Relaxed crystal structures

Mn4CrSe5 (C2221), relaxed in r2SCAN:
{"group": "C222_1", "cell": {"a": 19.024, "b": 6.607, "c": 6.247}, "sites": [["Cr", "4a", 0.3992, 0, 0], ["Mn", "4a", 0.0012, 0, 0], ["Mn", "4a", 0.1986, 0, 0], ["Mn", "4a", 0.5991, 0, 0], ["Mn", "4a", 0.7977, 0, 0], ["Se", "4b", 0, 0.3394, 0.25], ["Se", "8c", 0.1993, 0.3331, 0.2538], ["Se", "8c", 0.4003, 0.3315, 0.2468]]}

InCrSe2 (P63/mmc), relaxed in r2SCAN:
{"group": "P6_3/mmc", "cell": {"a": 3.76, "c": 14.83}, "sites": [["In", "2d", "1/3", "2/3", 0.75], ["Cr", "2a", 0, 0, 0], ["Se", "4f", "1/3", "2/3", 0.0927]]}
